Relaxed point defects in YAl3C3 (P63/mmc)

Each is one defect in a periodic cell, named by the atoms that it adds and removes. Nearby atoms may have rearranged, and its site needn't be the most stable one. Unless it was free, the lattice is the bulk crystal's, which may come from another functional.

One interstitial C atom (Al54C55Y18, charge +4), loosely relaxed in r2SCAN:
127
Lattice="10.2621 0 0 5.1311 8.8873 0 0 0 17.2751" pbc="T T T"
Y 5.133 2.961 0.039
C 10.267 1.496 1.571
C 3.438 1.987 1.602
C 6.831 1.986 1.586
C 5.134 4.924 1.577
C 8.546 4.938 1.585
C 11.981 4.944 1.598
C 10.269 7.907 1.604
C 6.441 8.134 1.574
C 14.053 8.113 1.597
C 15.373 8.866 1.714
Al 5.135 1.005 2.372
Al 1.851 1.069 2.401
Al 8.406 1.077 2.412
Al 3.435 3.948 2.373
Al 6.833 3.948 2.374
Al 10.262 4.193 2.431
Al 5.135 6.735 2.416
Al 8.742 6.803 2.428
Al 11.821 6.825 2.419
C 10.27 3.959 4.347
C 8.558 6.921 4.347
C 11.987 6.924 4.345
C 1.733 1.004 4.358
C 5.139 1.002 4.367
C 8.542 1.008 4.363
C 3.434 3.954 4.367
C 6.842 3.954 4.368
C 5.141 6.896 4.365
Al 3.443 1.99 4.493
Al 6.827 1.991 4.527
Al 10.267 1.969 4.501
Al 5.136 4.919 4.542
Al 12.003 4.934 4.541
Al 6.835 7.911 4.505
Al 10.271 7.932 4.529
Al 13.702 7.913 4.498
Al 8.531 4.93 4.568
Al 1.729 1.001 6.352
Al 5.131 1.004 6.371
Al 8.546 0.998 6.356
Al 3.432 3.942 6.373
Al 6.834 3.945 6.376
Al 10.271 3.945 6.357
Al 5.135 6.907 6.357
Al 8.552 6.928 6.356
Al 11.987 6.926 6.354
C 3.427 1.98 7.026
C 6.839 1.981 7.016
C 10.267 1.983 6.973
C 5.134 4.935 7.007
C 8.559 4.943 6.965
C 11.971 4.945 6.971
C 6.849 7.903 6.971
C 10.266 7.898 6.976
C 13.685 7.904 6.973
Y 0.004 0.002 8.628
Y 3.414 0.01 8.658
Y 6.854 0.007 8.659
Y 1.715 2.956 8.657
Y 5.133 2.968 8.691
Y 8.56 2.955 8.653
Y 3.432 5.936 8.658
Y 6.836 5.939 8.654
Y 10.267 5.931 8.655
C 1.698 0.98 10.153
C 8.552 0.979 10.156
C 6.838 3.948 10.244
C 5.124 6.915 10.158
C 5.127 0.983 10.251
C 3.415 3.949 10.251
C 10.256 3.944 10.281
C 8.543 6.909 10.278
C 11.971 6.91 10.27
Al 10.26 1.914 10.941
Al 6.875 1.955 10.949
Al 8.528 4.924 10.925
Al 11.985 4.928 10.926
Al 5.13 4.976 10.949
Al 6.788 7.927 10.94
Al 10.26 7.914 10.925
Al 13.723 7.924 10.94
Al 3.378 1.951 10.95
Al 10.257 3.955 12.724
Al 8.554 6.904 12.73
Al 11.96 6.904 12.749
Al 5.126 0.982 12.833
Al 3.414 3.947 12.837
C 3.418 1.972 12.931
C 6.829 1.972 12.931
C 10.255 1.979 12.911
Al 6.838 3.947 12.855
C 5.123 4.926 12.932
C 8.547 4.932 12.925
C 11.963 4.932 12.924
C 6.842 7.889 12.91
C 10.254 7.892 12.922
C 13.667 7.89 12.91
Al 1.707 0.985 13.131
Al 8.545 0.984 13.115
Al 5.125 6.907 13.111
Al 3.477 2.007 14.921
Al 6.775 2.007 14.922
Al 10.254 2.135 14.86
Al 5.127 4.864 14.923
Al 8.553 4.938 14.916
Al 11.966 4.936 14.915
Al 6.973 7.812 14.86
Al 13.547 7.819 14.865
Al 10.257 7.894 14.914
C 1.737 1.002 15.484
C 8.512 0.999 15.496
C 5.123 6.872 15.498
C 5.122 0.979 15.702
C 3.411 3.944 15.704
C 6.84 3.947 15.692
C 10.259 3.959 15.721
C 8.559 6.904 15.716
C 11.954 6.902 15.707
Y 0.011 0.011 16.688
Y 3.437 0.021 17.238
Y 6.834 0.029 17.24
Y 1.734 2.968 17.239
Y 8.527 2.967 17.244
Y 3.44 5.91 17.243
Y 6.832 5.905 17.245
Y 10.268 5.933 17.205

One interstitial C atom (Al54C55Y18, charge -2), loosely relaxed in r2SCAN:
127
Lattice="10.2621 0 0 5.1311 8.8873 0 0 0 17.2751" pbc="T T T"
Y 3.409 0.015 0.048
Y 5.139 2.976 0.023
Y 6.837 5.922 0.031
Y 10.256 5.948 0.013
Y 3.445 5.967 0.002
Y 8.558 2.977 0.061
Y 12.007 3.114 0.218
C 5.148 4.942 1.608
C 6.842 1.977 1.679
C 8.539 4.948 1.721
C 6.85 7.901 1.724
C 10.255 7.911 1.67
C 13.692 7.914 1.727
C 3.44 2.003 1.774
C 10.247 2.015 1.798
C 11.981 4.985 1.823
Al 1.71 1.004 2.32
Al 5.162 0.995 2.327
Al 8.543 1.005 2.321
Al 6.805 3.968 2.349
Al 5.143 6.882 2.328
Al 8.569 6.926 2.333
Al 11.969 6.964 2.325
Al 3.519 4.02 2.373
Al 10.232 3.997 2.364
Al 3.425 1.989 4.145
Al 10.265 1.993 4.125
Al 11.98 4.961 4.109
Al 8.552 4.949 4.235
Al 6.845 7.917 4.185
Al 13.693 7.913 4.158
C 1.717 1.004 4.336
C 5.138 1.001 4.339
C 8.563 0.998 4.339
Al 6.852 1.978 4.297
C 6.848 3.959 4.35
C 5.141 6.926 4.336
C 8.557 6.927 4.34
C 11.984 6.938 4.341
Al 10.268 7.912 4.285
C 3.43 3.968 4.357
C 10.27 3.973 4.358
Al 5.139 4.951 4.526
Al 1.711 1.001 6.322
Al 5.115 0.998 6.321
Al 8.582 0.983 6.32
Al 3.372 3.925 6.332
Al 6.886 3.933 6.337
Al 10.282 3.945 6.333
Al 8.546 6.916 6.326
Al 11.987 6.904 6.319
Al 5.134 6.974 6.323
C 5.136 4.946 6.969
C 3.417 1.978 7.105
C 6.855 1.974 7.055
C 10.272 1.976 7.122
C 8.564 4.938 7.089
C 11.978 4.934 7.128
C 6.844 7.906 7.095
C 10.265 7.901 7.059
C 13.695 7.904 7.103
Y 5.126 2.935 8.63
Y 8.55 2.94 8.649
Y 6.84 5.902 8.623
Y 10.257 5.919 8.648
Y 13.679 5.92 8.629
Y 5.128 8.88 8.647
Y 8.55 8.878 8.641
Y 11.964 8.882 8.62
Y 1.71 2.945 8.669
C 1.714 0.951 10.246
C 5.122 0.983 10.222
C 6.832 3.927 10.177
C 11.969 6.911 10.18
C 5.112 6.877 10.336
C 8.568 6.884 10.342
C 8.542 0.976 10.368
C 3.418 3.923 10.379
C 10.265 3.931 10.375
Al 6.839 7.886 10.933
Al 3.415 1.895 11.001
Al 10.306 1.922 10.975
Al 6.779 1.997 10.988
Al 5.181 4.862 10.964
Al 8.49 4.868 10.965
Al 11.975 5.006 10.977
Al 10.33 7.927 10.974
Al 13.614 7.863 10.962
Al 10.276 3.942 12.745
Al 5.098 6.862 12.706
Al 8.581 6.872 12.697
Al 8.53 0.97 12.774
Al 3.401 3.937 12.756
C 6.839 7.765 12.882
C 3.379 1.951 13.02
C 6.826 1.964 12.981
C 10.258 1.952 12.973
C 5.118 4.899 12.962
C 8.558 4.903 12.965
C 11.966 4.936 12.978
C 10.257 7.889 12.965
C 13.679 7.883 12.964
Al 1.692 0.863 13.105
Al 5.115 0.978 13.17
Al 6.838 3.942 13.249
Al 11.97 6.91 13.242
Al 6.789 7.514 14.834
Al 10.075 2.096 14.931
Al 6.887 1.941 14.987
Al 3.516 2.182 14.998
Al 11.987 4.871 14.989
Al 5.055 4.964 14.969
Al 8.617 4.955 14.967
Al 10.184 7.881 14.97
Al 13.766 7.923 14.962
C 1.462 0.551 15.164
C 6.853 3.962 15.539
C 5.123 1.008 15.579
C 11.967 6.936 15.557
C 8.571 1.014 15.726
C 3.447 4.033 15.745
C 5.121 6.846 15.719
C 8.558 6.906 15.71
C 10.27 3.954 15.767
C 1.872 1.426 16.064
Y 0.068 0.021 17.26
Y 6.864 0.011 17.268

One interstitial C atom (Al54C55Y18, charge +1, atomic moments summing to 0.5 μB), loosely relaxed in r2SCAN:
127
Lattice="10.2621 0 0 5.1311 8.8873 0 0 0 17.2751" pbc="T T T"
Y 0.019 0.009 0.026
Y 5.147 2.99 0.049
Y 6.839 5.923 0.04
Y 10.263 5.965 0.011
Y 13.696 5.969 0.002
Y 3.437 0.007 0.07
Y 8.545 2.981 0.062
Y 11.978 3.137 0.247
C 5.15 4.974 1.601
C 8.546 4.975 1.594
C 6.847 7.923 1.628
C 10.262 7.93 1.576
C 13.689 7.933 1.594
C 3.439 2.012 1.724
C 6.848 1.998 1.718
C 10.251 2.019 1.759
C 11.974 5.011 1.81
Al 1.713 0.984 2.344
Al 5.146 0.966 2.345
Al 8.557 0.965 2.341
Al 3.519 4.022 2.384
Al 6.847 4.03 2.37
Al 10.177 4.025 2.386
Al 5.123 6.923 2.358
Al 8.572 6.918 2.363
Al 11.978 7.009 2.358
Al 11.978 4.971 4.115
Al 3.427 1.998 4.199
Al 6.851 1.995 4.169
Al 10.266 2.001 4.162
C 1.718 1.011 4.343
C 5.14 1.01 4.342
C 8.561 1.01 4.344
Al 6.849 7.923 4.344
C 3.429 3.977 4.359
C 6.852 3.97 4.358
C 10.272 3.979 4.362
C 5.142 6.936 4.352
C 8.561 6.934 4.355
C 11.982 6.946 4.357
Al 5.141 4.956 4.519
Al 8.558 4.955 4.528
Al 10.27 7.922 4.501
Al 13.69 7.925 4.451
Al 1.71 1.027 6.332
Al 5.133 1.047 6.328
Al 8.561 1.039 6.326
Al 3.373 3.936 6.341
Al 6.846 3.9 6.345
Al 10.321 3.93 6.341
Al 5.148 6.943 6.346
Al 8.537 6.94 6.35
Al 11.985 6.865 6.34
C 5.133 4.94 6.989
C 8.561 4.938 6.989
C 10.266 7.91 6.99
C 13.692 7.908 7.018
C 3.42 1.983 7.108
C 6.847 1.98 7.112
C 10.274 1.982 7.124
C 11.979 4.927 7.143
C 6.846 7.914 7.063
Y 5.122 2.94 8.645
Y 8.553 2.945 8.644
Y 3.42 5.912 8.642
Y 6.841 5.903 8.624
Y 10.258 5.916 8.645
Y 8.56 8.881 8.641
Y 11.962 8.881 8.616
Y 15.386 8.878 8.639
Y 1.713 2.953 8.676
C 1.711 0.943 10.248
C 6.837 3.929 10.169
C 11.967 6.904 10.155
C 5.127 0.972 10.309
C 8.546 0.97 10.321
C 5.108 6.87 10.321
C 8.567 6.872 10.316
C 3.417 3.924 10.37
C 10.261 3.928 10.372
Al 6.838 7.871 10.911
Al 3.392 1.914 10.976
Al 10.291 1.91 10.966
Al 6.83 2.003 10.965
Al 5.184 4.856 10.956
Al 8.489 4.863 10.955
Al 11.972 5.003 10.968
Al 10.33 7.875 10.955
Al 13.605 7.87 10.951
Al 3.401 3.934 12.732
Al 10.276 3.932 12.715
Al 5.092 6.855 12.669
Al 8.578 6.859 12.69
Al 8.539 0.957 12.813
Al 5.126 0.963 12.861
C 6.832 7.756 12.86
Al 1.713 0.858 13.012
C 3.394 1.942 12.992
C 10.273 1.934 12.978
C 6.833 1.953 12.964
C 5.115 4.893 12.956
C 8.556 4.892 12.957
C 11.965 4.924 12.968
C 10.254 7.874 12.954
C 13.674 7.871 12.951
Al 6.835 3.93 13.188
Al 11.965 6.897 13.227
Al 6.802 7.471 14.8
Al 10.073 2.13 14.927
Al 10.179 7.925 14.95
Al 13.76 7.913 14.945
Al 6.839 1.927 14.964
Al 3.568 2.15 14.955
Al 5.062 4.949 14.96
Al 8.603 4.943 14.953
Al 11.983 4.86 14.971
C 1.645 0.461 15.21
C 6.846 3.937 15.578
C 11.966 6.923 15.568
C 5.107 1.004 15.712
C 8.57 0.999 15.72
C 5.12 6.848 15.737
C 8.546 6.884 15.729
C 3.438 3.989 15.77
C 10.264 3.964 15.782
C 1.75 1.451 16.016
Y 6.856 0.003 17.265

One interstitial C atom (Al54C55Y18, charge +3, atomic moments summing to 0.5 μB), loosely relaxed in r2SCAN:
127
Lattice="10.2621 0 0 5.1311 8.8873 0 0 0 17.2751" pbc="T T T"
Y 5.132 2.964 0.022
Y 13.682 5.929 0.001
Y 11.973 8.885 0.001
C 10.275 1.517 1.589
C 3.44 1.987 1.607
C 6.832 1.983 1.591
C 5.133 4.927 1.586
C 8.543 4.932 1.582
C 11.977 4.931 1.599
C 10.259 7.907 1.604
C 6.455 8.139 1.582
C 14.075 8.128 1.558
C 5.128 8.882 1.704
Al 5.134 1.004 2.365
Al 1.852 1.071 2.399
Al 8.417 1.075 2.402
Al 3.435 3.946 2.366
Al 6.832 3.946 2.365
Al 10.262 4.163 2.412
Al 5.138 6.751 2.405
Al 8.726 6.813 2.409
Al 11.808 6.819 2.403
C 10.268 3.956 4.342
C 8.556 6.918 4.341
C 11.983 6.921 4.34
C 1.736 1.005 4.358
C 5.139 0.999 4.362
C 8.542 1.004 4.357
C 3.433 3.954 4.363
C 6.842 3.953 4.361
C 5.138 6.899 4.358
Al 3.445 1.991 4.471
Al 6.828 1.989 4.504
Al 10.268 1.968 4.477
Al 5.135 4.922 4.519
Al 8.534 4.93 4.546
Al 11.998 4.932 4.525
Al 6.836 7.912 4.486
Al 10.268 7.926 4.516
Al 13.697 7.91 4.498
Al 1.729 1.001 6.349
Al 8.547 1 6.349
Al 11.981 6.921 6.35
Al 5.13 1.003 6.365
Al 3.431 3.942 6.366
Al 6.835 3.945 6.367
Al 10.27 3.945 6.352
Al 5.136 6.907 6.351
Al 8.551 6.926 6.351
C 3.428 1.98 7.029
C 6.84 1.981 7.01
C 10.266 1.983 6.973
C 5.134 4.934 7.004
C 8.558 4.942 6.966
C 11.972 4.942 6.974
C 6.848 7.902 6.97
C 10.264 7.898 6.977
C 13.684 7.902 6.964
Y 0.003 0.004 8.627
Y 3.414 0.01 8.66
Y 6.855 0.009 8.658
Y 1.713 2.953 8.658
Y 5.135 2.965 8.689
Y 8.559 2.953 8.653
Y 3.433 5.938 8.657
Y 6.836 5.939 8.654
Y 10.266 5.931 8.654
C 1.697 0.979 10.151
C 5.127 0.981 10.246
C 8.553 0.979 10.153
C 3.414 3.949 10.245
C 6.837 3.947 10.24
C 5.125 6.916 10.153
C 10.256 3.944 10.28
C 8.543 6.909 10.276
C 11.97 6.91 10.263
Al 10.259 1.914 10.947
Al 8.527 4.924 10.929
Al 11.986 4.93 10.93
Al 6.789 7.927 10.947
Al 10.261 7.913 10.931
Al 13.722 7.923 10.945
Al 3.38 1.952 10.955
Al 6.875 1.954 10.954
Al 5.129 4.976 10.954
Al 10.257 3.953 12.744
Al 8.552 6.905 12.753
Al 11.96 6.905 12.776
Al 5.125 0.985 12.86
C 3.419 1.973 12.933
C 6.827 1.972 12.934
C 10.254 1.979 12.913
Al 3.416 3.945 12.861
Al 6.834 3.945 12.876
C 5.123 4.925 12.934
C 8.545 4.932 12.928
C 11.964 4.931 12.927
C 6.842 7.89 12.914
C 10.254 7.894 12.927
C 13.667 7.89 12.912
Al 8.543 0.986 13.149
Al 5.125 6.905 13.145
Al 1.708 0.986 13.158
Al 3.476 2.005 14.932
Al 6.78 1.999 14.934
Al 10.255 2.125 14.868
Al 5.123 4.873 14.934
Al 8.553 4.938 14.923
Al 11.969 4.934 14.924
Al 6.966 7.818 14.87
Al 13.554 7.824 14.873
Al 10.258 7.899 14.925
C 1.735 1.002 15.467
C 8.521 1.002 15.469
C 5.128 6.878 15.472
C 5.124 0.981 15.696
C 3.41 3.947 15.695
C 6.843 3.95 15.691
C 10.259 3.959 15.714
C 8.56 6.905 15.71
C 11.955 6.902 15.695
Y 0.005 0.006 16.71
Y 1.725 2.972 17.249
Y 10.271 5.934 17.215
Y 3.433 0.005 17.255
Y 8.537 2.968 17.252
Y 6.839 5.916 17.258

One interstitial C atom (Al54C55Y18, charge -1, atomic moments summing to 0.5 μB), loosely relaxed in r2SCAN:
127
Lattice="10.2621 0 0 5.1311 8.8873 0 0 0 17.2751" pbc="T T T"
Y 5.141 2.986 0.03
Y 6.839 5.929 0.034
Y 10.261 5.952 0.01
Y 13.706 5.971 0
Y 3.427 0.019 0.061
Y 8.562 2.977 0.066
Y 12.004 3.114 0.221
C 5.149 4.952 1.597
C 10.257 7.919 1.645
C 6.842 1.987 1.664
C 8.542 4.958 1.7
C 6.849 7.905 1.698
C 13.691 7.925 1.709
C 3.447 2.009 1.755
C 10.247 2.018 1.782
C 11.978 4.992 1.815
Al 1.712 0.999 2.325
Al 5.167 0.994 2.334
Al 8.542 1.009 2.326
Al 5.142 6.887 2.334
Al 8.569 6.931 2.339
Al 11.967 6.972 2.33
Al 3.518 4.023 2.374
Al 6.81 3.976 2.355
Al 10.227 4 2.366
Al 10.266 1.997 4.142
Al 11.979 4.963 4.119
Al 3.425 1.994 4.166
Al 6.846 7.919 4.221
Al 13.694 7.917 4.183
C 1.717 1.007 4.337
C 5.139 1.005 4.338
C 8.564 1.003 4.339
Al 6.853 1.984 4.311
C 6.848 3.964 4.35
Al 8.553 4.953 4.265
C 5.142 6.929 4.338
C 8.559 6.931 4.343
C 11.984 6.94 4.34
Al 10.27 7.915 4.342
C 3.43 3.972 4.355
C 10.27 3.975 4.358
Al 5.138 4.953 4.548
Al 1.71 1.006 6.326
Al 5.114 1.004 6.321
Al 8.581 0.986 6.32
Al 3.37 3.928 6.331
Al 6.886 3.934 6.337
Al 10.283 3.947 6.334
Al 8.544 6.916 6.33
Al 11.993 6.899 6.319
Al 5.134 6.973 6.327
C 5.136 4.944 6.962
C 10.267 7.901 7.04
C 3.418 1.98 7.1
C 6.853 1.976 7.05
C 10.27 1.977 7.119
C 8.563 4.938 7.083
C 11.979 4.933 7.125
C 6.843 7.908 7.086
C 13.697 7.906 7.096
Y 5.126 2.936 8.632
Y 8.549 2.941 8.649
Y 3.418 5.92 8.629
Y 6.838 5.905 8.625
Y 10.258 5.917 8.647
Y 5.13 8.881 8.647
Y 8.551 8.876 8.64
Y 11.965 8.881 8.617
Y 1.708 2.947 8.669
C 5.123 0.979 10.226
C 6.83 3.927 10.177
C 11.968 6.909 10.179
C 1.716 0.949 10.251
C 5.111 6.875 10.339
C 8.568 6.88 10.339
C 8.542 0.975 10.376
C 3.418 3.92 10.378
C 10.263 3.929 10.379
Al 6.841 7.884 10.931
Al 3.417 1.894 11.002
Al 10.308 1.92 10.975
Al 6.779 1.997 10.983
Al 5.179 4.859 10.961
Al 8.489 4.866 10.964
Al 11.975 5.003 10.974
Al 10.328 7.92 10.972
Al 13.611 7.859 10.957
Al 8.53 0.967 12.745
Al 3.401 3.932 12.747
Al 10.275 3.939 12.733
Al 5.098 6.858 12.684
Al 8.58 6.867 12.691
C 6.838 7.76 12.877
C 3.382 1.947 13.021
C 10.254 1.949 12.973
C 6.827 1.96 12.978
C 5.116 4.897 12.961
C 8.557 4.9 12.965
C 11.966 4.932 12.975
C 10.257 7.884 12.966
C 13.68 7.88 12.962
Al 1.693 0.86 13.094
Al 5.117 0.973 13.144
Al 6.836 3.938 13.224
Al 11.971 6.906 13.226
Al 6.784 7.506 14.823
Al 10.062 2.097 14.925
Al 6.881 1.94 14.981
Al 3.519 2.175 14.995
Al 11.987 4.868 14.981
Al 5.06 4.958 14.965
Al 8.612 4.951 14.962
Al 10.186 7.884 14.966
Al 13.768 7.925 14.956
C 1.46 0.55 15.152
C 5.121 1.003 15.603
C 6.856 3.952 15.561
C 11.967 6.927 15.571
C 8.565 1.008 15.748
C 5.124 6.839 15.737
C 8.548 6.901 15.722
C 3.444 4.024 15.754
C 10.274 3.95 15.77
C 1.859 1.398 16.08
Y 0.067 0.024 17.263
Y 6.863 0.006 17.267

One interstitial Y atom (Al54C54Y19, charge +3), loosely relaxed in r2SCAN:
127
Lattice="10.2621 0 0 5.1311 8.8873 0 0 0 17.2751" pbc="T T T"
Y 10.263 5.926 0.064
C 3.517 2.032 1.452
C 6.751 2.033 1.456
C 10.271 1.979 1.532
C 5.136 4.833 1.458
C 6.848 7.911 1.534
C 13.69 7.907 1.543
C 8.531 4.926 1.722
C 12 4.926 1.716
C 10.265 7.931 1.714
Al 5.134 1.075 2.309
Al 2.04 1.176 2.277
Al 8.227 1.168 2.277
Al 3.496 3.912 2.309
Al 6.775 3.913 2.309
Al 10.268 3.87 2.328
Al 5.126 6.545 2.277
Al 8.485 6.96 2.327
Al 12.046 6.957 2.325
Y 0.009 0.008 3.093
Al 8.553 4.94 4.052
Al 11.981 4.94 4.061
Al 10.267 7.909 4.063
C 1.727 1 4.317
C 5.138 0.99 4.325
C 8.548 0.998 4.319
C 3.423 3.958 4.325
C 6.851 3.958 4.325
C 10.268 4.012 4.34
C 5.137 6.907 4.32
C 8.606 6.891 4.34
C 11.932 6.892 4.34
Al 3.466 2.002 4.636
Al 6.806 2.001 4.63
Al 5.134 4.896 4.626
Al 10.265 2.143 4.766
Al 6.986 7.821 4.763
Al 13.549 7.824 4.758
Al 5.136 0.88 6.336
Al 3.329 4.009 6.335
Al 6.939 4.008 6.334
Al 1.73 1 6.381
Al 8.54 0.999 6.379
Al 10.265 4.122 6.352
Al 8.699 6.834 6.352
Al 11.838 6.837 6.352
Al 5.135 6.899 6.379
C 3.424 1.976 6.914
C 6.845 1.974 6.918
C 10.264 2.003 6.89
C 5.131 4.942 6.921
C 6.867 7.888 6.889
C 13.661 7.887 6.89
C 10.268 7.874 7.15
C 8.576 4.954 7.153
C 11.952 4.958 7.15
Y 5.136 2.968 8.604
Y 0.004 0.003 8.689
Y 8.561 2.985 8.677
Y 11.975 2.984 8.68
Y 6.862 5.925 8.674
Y 13.675 5.921 8.67
Y 8.569 8.883 8.679
Y 11.964 8.886 8.672
Y 10.269 5.931 8.758
C 1.699 0.98 10.185
C 5.124 0.997 10.153
C 8.553 0.979 10.193
C 3.427 3.936 10.154
C 6.825 3.939 10.153
C 5.125 6.917 10.198
C 10.258 3.925 10.308
C 8.53 6.919 10.316
C 11.982 6.917 10.326
Al 10.26 1.936 10.962
Al 3.439 1.984 10.962
Al 6.815 1.987 10.959
Al 5.128 4.906 10.959
Al 8.496 4.902 10.968
Al 12.024 4.898 10.967
Al 6.806 7.918 10.96
Al 13.709 7.916 10.957
Al 10.257 7.965 10.967
Al 10.257 3.946 12.8
Al 8.547 6.908 12.782
Al 11.966 6.907 12.763
C 3.413 1.968 12.939
C 6.833 1.969 12.938
C 10.254 1.967 12.944
C 5.123 4.93 12.938
C 8.546 4.933 12.941
C 11.963 4.932 12.94
C 6.833 7.894 12.943
C 10.255 7.892 12.939
C 13.676 7.894 12.941
Al 1.705 0.983 13.036
Al 8.545 0.983 13.014
Al 5.125 6.907 13.003
Al 5.126 0.978 13.145
Al 3.41 3.948 13.143
Al 6.841 3.948 13.14
Al 3.392 1.958 14.933
Al 6.865 1.957 14.93
Al 10.255 2.013 14.929
Al 5.127 4.967 14.93
Al 8.606 4.97 14.928
Al 11.906 4.972 14.925
Al 10.259 7.821 14.924
Al 6.872 7.871 14.927
Al 13.643 7.874 14.924
C 5.127 0.966 15.542
C 3.4 3.957 15.542
C 6.852 3.956 15.543
C 1.705 0.983 15.608
C 8.546 0.983 15.617
C 5.126 6.907 15.622
C 10.255 3.968 15.705
C 8.565 6.896 15.71
C 11.95 6.898 15.714
Y 0.001 0 17.178
Y 5.135 2.967 17.164
Y 8.559 2.981 17.215
Y 11.97 2.984 17.215
Y 6.861 5.923 17.213
Y 13.662 5.919 17.207
Y 8.569 8.874 17.213
Y 11.956 8.872 17.207

One interstitial Al atom (Al55C54Y18, charge +3), loosely relaxed in r2SCAN:
127
Lattice="10.2621 0 0 5.1311 8.8873 0 0 0 17.2751" pbc="T T T"
Y 5.132 8.885 0.01
Y 10.261 5.924 0.071
C 3.468 2.004 1.503
C 6.801 2.007 1.505
C 5.137 4.888 1.508
C 10.27 1.912 1.618
C 6.791 7.942 1.617
C 13.742 7.938 1.61
C 8.539 4.931 1.717
C 11.996 4.93 1.708
C 10.266 7.926 1.703
Al 1.897 1.097 2.261
Al 5.134 1.062 2.31
Al 8.375 1.1 2.259
Al 3.484 3.918 2.31
Al 6.788 3.921 2.308
Al 10.269 3.865 2.335
Al 5.138 6.706 2.259
Al 8.482 6.963 2.334
Al 12.049 6.959 2.333
Al 0.006 0.006 3.297
Al 8.557 4.943 4.059
Al 11.979 4.942 4.072
Al 10.267 7.906 4.076
C 1.624 0.941 4.28
C 8.652 0.94 4.279
C 5.137 0.988 4.31
C 3.422 3.958 4.309
C 6.856 3.96 4.309
C 10.269 4.004 4.334
C 8.599 6.896 4.334
C 11.941 6.897 4.333
C 5.137 7.027 4.279
Al 6.842 1.981 4.544
Al 5.135 4.937 4.538
Al 3.427 1.98 4.555
Al 10.266 2.121 4.714
Al 6.968 7.833 4.712
Al 13.568 7.835 4.711
Al 5.135 0.899 6.307
Al 3.345 4 6.307
Al 6.925 4 6.307
Al 10.265 4.106 6.341
Al 8.685 6.841 6.341
Al 11.852 6.844 6.341
Al 1.71 0.988 6.363
Al 8.56 0.99 6.36
Al 5.136 6.919 6.36
C 3.409 1.969 6.87
C 6.858 1.966 6.876
C 10.263 2.003 6.881
C 5.132 4.957 6.881
C 6.867 7.886 6.88
C 13.661 7.888 6.879
C 8.574 4.953 7.135
C 11.956 4.956 7.131
C 10.268 7.878 7.128
Y 5.139 2.968 8.596
Y 0.005 0.004 8.689
Y 6.832 0 8.654
Y 8.559 2.985 8.661
Y 11.972 2.982 8.664
Y 6.863 5.923 8.659
Y 10.268 5.932 8.744
Y 13.677 5.921 8.652
Y 8.568 8.882 8.662
C 5.123 0.997 10.148
C 3.427 3.936 10.147
C 1.701 0.98 10.173
C 8.552 0.978 10.187
C 6.824 3.937 10.151
C 5.124 6.916 10.196
C 10.257 3.925 10.302
C 8.529 6.919 10.311
C 11.982 6.917 10.319
Al 10.262 1.934 10.958
Al 3.432 1.981 10.957
Al 6.818 1.982 10.954
Al 5.127 4.91 10.953
Al 8.5 4.905 10.964
Al 12.019 4.901 10.962
Al 6.807 7.922 10.958
Al 13.707 7.916 10.955
Al 10.257 7.959 10.962
Al 10.257 3.943 12.804
Al 8.544 6.91 12.788
Al 11.968 6.909 12.772
C 3.413 1.968 12.944
C 6.832 1.969 12.943
C 10.254 1.966 12.947
C 5.123 4.928 12.942
C 8.545 4.932 12.948
C 11.964 4.932 12.946
C 6.832 7.893 12.948
C 10.254 7.892 12.946
C 13.676 7.894 12.948
Al 8.545 0.983 13.024
Al 5.125 6.907 13.002
Al 1.704 0.982 13.067
Al 5.124 0.979 13.135
Al 3.411 3.946 13.13
Al 6.839 3.947 13.126
Al 3.4 1.963 14.945
Al 6.857 1.96 14.943
Al 10.252 1.998 14.942
Al 5.126 4.96 14.941
Al 8.602 4.967 14.941
Al 11.913 4.971 14.939
Al 10.26 7.828 14.939
Al 6.857 7.876 14.942
Al 13.658 7.881 14.942
C 1.705 0.984 15.606
C 5.126 0.97 15.571
C 8.545 0.986 15.629
C 3.403 3.954 15.573
C 6.849 3.954 15.577
C 5.127 6.904 15.639
C 10.257 3.957 15.723
C 8.557 6.901 15.728
C 11.958 6.902 15.732
Y 3.433 -0.001 17.226
Y 1.717 2.975 17.225
Y 5.132 2.965 17.21
Y 8.549 2.974 17.22
Y 6.849 5.92 17.22
Y 13.675 5.921 17.226
Y 11.964 8.884 17.227
